Relaxed surfaces of PbS5 (P21/m)

Miller indices refer to the conventional cell with roughly a = 5.6 Å, b = 4.0 Å, c = 13.6 Å, beta = 107.1°. A slab's termination, or an adsorbate's site, needn't be the most stable one. Unless it was free, the lattice is the bulk crystal's, which may come from another functional.

A (001) slab (2 Pb and 10 S atoms), relaxed in r2SCAN+rVV10:
12
Lattice="3.9554 0 0 0 5.6201 0 0 0 26.1014" pbc="T T F"
S 0.989 0.533 7.186
S 0.989 2.242 7.99
S 2.967 5.363 8.96
S 2.967 1.475 9.72
Pb 0.989 4.032 11.797
S 0.989 1.17 12.497
S 2.967 3.981 13.604
Pb 2.967 1.118 14.305
S 0.989 3.676 16.381
S 0.989 5.408 17.141
S 2.967 2.908 18.112
S 2.967 4.617 18.915

A (10-4) slab (8 Pb and 40 S atoms), relaxed in r2SCAN+rVV10:
48
Lattice="3.9554 0 0 0 21.9443 0 0 0 28.7895" pbc="T T F"
S 2.967 2.722 7.264
S 2.967 0.924 7.83
S 2.967 9.657 7.758
Pb 2.967 7.093 8.888
S 0.989 3.339 9.053
S 2.967 15.536 9.168
Pb 0.989 10.514 9.315
S 2.967 13.666 9.412
S 0.989 1.548 9.667
S 0.989 8.023 10.441
S 2.967 20.564 10.641
S 0.989 15.785 11.048
S 2.967 18.728 11.091
S 2.967 5.098 11.267
S 0.989 13.92 11.317
S 2.967 11.115 12.365
Pb 2.967 2.522 12.496
S 0.989 21.054 12.466
Pb 0.989 6.113 12.765
S 2.967 9.296 12.885
S 0.989 19.233 12.972
S 0.989 3.573 13.977
S 2.967 16.351 14.093
S 0.989 11.619 14.255
S 2.967 14.516 14.534
S 0.989 9.784 14.697
S 2.967 0.618 14.813
S 2.967 6.903 15.817
S 0.989 16.839 15.904
Pb 2.967 20.022 16.024
Pb 0.989 1.669 16.294
S 2.967 5.081 16.324
S 0.989 15.02 16.425
S 2.967 12.215 17.473
S 0.989 21.037 17.522
S 0.989 7.407 17.699
S 2.967 10.351 17.741
S 0.989 5.571 18.148
S 2.967 18.112 18.349
S 2.967 2.643 19.123
S 0.989 12.469 19.378
Pb 2.967 15.621 19.475
S 0.989 10.599 19.621
S 2.967 0.852 19.737
Pb 0.989 19.042 19.901
S 0.989 3.267 20.959
S 0.989 16.478 21.031
S 0.989 1.469 21.526

A (10-2) slab (6 Pb and 30 S atoms), relaxed in r2SCAN+rVV10:
36
Lattice="3.9554 0 0 0 14.7753 0 0 0 33.3894" pbc="T T F"
S 2.967 2.394 7.543
S 2.967 1.007 8.822
S 0.989 3.715 8.884
S 2.967 6.368 9.912
S 0.989 2.359 10.208
Pb 0.989 7.845 10.922
Pb 2.967 4.612 12.122
S 2.967 0.296 12.357
S 0.989 6.196 13.054
S 2.967 9.848 13.376
S 2.967 13.647 13.6
S 0.989 1.57 13.748
S 2.967 8.422 14.615
S 0.989 11.1 14.879
S 0.989 0.183 15.035
S 2.967 3.992 15.142
Pb 0.989 5.572 16.023
S 0.989 9.622 16.05
S 2.967 12.98 17.339
Pb 2.967 2.254 17.366
S 0.989 3.834 18.248
S 2.967 7.643 18.355
S 2.967 11.501 18.511
S 0.989 14.18 18.775
S 2.967 6.256 19.641
S 0.989 8.954 19.79
S 0.989 12.753 20.014
S 2.967 1.63 20.336
S 0.989 7.53 21.032
Pb 0.989 3.214 21.267
Pb 2.967 14.756 22.468
S 2.967 5.467 23.181
S 0.989 1.458 23.478
S 2.967 4.111 24.505
S 0.989 6.819 24.567
S 0.989 5.432 25.846
